Relaxed point defects in LaNbO4 (P21/c)

Each is one defect in a periodic cell, named by the atoms that it adds and removes. Nearby atoms may have rearranged, and its site needn't be the most stable one. Unless it was free, the lattice is the bulk crystal's, which may come from another functional.

O in place of one Nb atom (La12Nb11O49, charge +3), loosely relaxed in r2SCAN:
72
Lattice="7.0812 -7.3739 0.9323 4.2237 7.3739 -6.0108 2.8575 7.3739 6.9431" pbc="T T T"
O 8.677 2.551 -5.205
Nb 5.51 5.018 -4.395
Nb 7.876 1.354 -3.636
O 8.904 -0.166 -3.548
La 11.201 1.01 -3.173
O 6.903 4.979 -3.043
O 4.654 6.286 -2.89
O 9.131 2.521 -2.731
O 6.619 8.412 -2.211
O 6.796 1.177 -2.038
O 4.276 2.061 -1.882
O 9.391 4.907 -1.47
Nb 3.552 6.176 -1.356
O 9.553 -2.717 -1.259
O 11.403 2.399 -1.109
La 7.038 -1.105 -0.99
La 2.08 2.381 -1.041
La 7.232 6.3 -0.926
Nb 5.743 9.668 -0.74
O 6.759 11.206 -0.722
O 6.767 -3.537 -0.567
O 9.561 0.271 -0.643
Nb 5.684 2.239 -0.57
O 9.554 7.516 -0.552
Nb 10.622 6.002 -0.46
O 6.714 3.779 -0.394
La 9.171 2.663 -0.236
O 4.913 -1.425 -0.137
O 4.856 6.059 -0.051
La 9.105 9.943 -0.109
O 9.071 -2.42 0.126
O 6.969 8.57 0.303
O 6.614 1.022 0.55
O 4.275 2.721 0.751
O 11.995 5.98 0.913
O 2.078 1.329 1.122
O 9.745 4.695 1.132
O 7.322 6.134 1.533
O 7.22 13.522 1.534
O 11.588 2.441 1.67
O 7.219 -1.48 1.759
La 4.769 -2.617 2.011
O 9.181 1.47 1.972
La 5.259 4.628 2.047
O 9.222 8.718 2.116
O 7.282 -3.618 2.225
O 7.905 -2.474 2.339
Nb 3.61 1.346 2.325
O 4.887 7.097 2.391
O 4.631 -0.181 2.454
O 3.498 6.559 2.53
O 7.284 10.906 2.458
O 7.427 3.568 2.575
Nb 8.516 5.053 2.574
La 7.026 8.441 2.825
La 12.056 4.697 2.86
La 7.069 1.098 3.047
Nb 10.603 1.263 3.214
O 4.811 2.481 3.285
O 4.719 9.741 3.292
O 9.969 5.079 3.857
O 7.59 6.271 4.12
O 7.746 -0.984 4.309
O 5.102 4.821 4.526
O 9.362 1.24 4.683
O 7.062 2.432 5.062
La 2.814 6.346 5.091
Nb 6.292 5.922 5.528
O 5.183 7.388 5.485
Nb 8.556 2.355 6.283
O 5.452 4.747 7.154
O 9.744 1.177 7.256
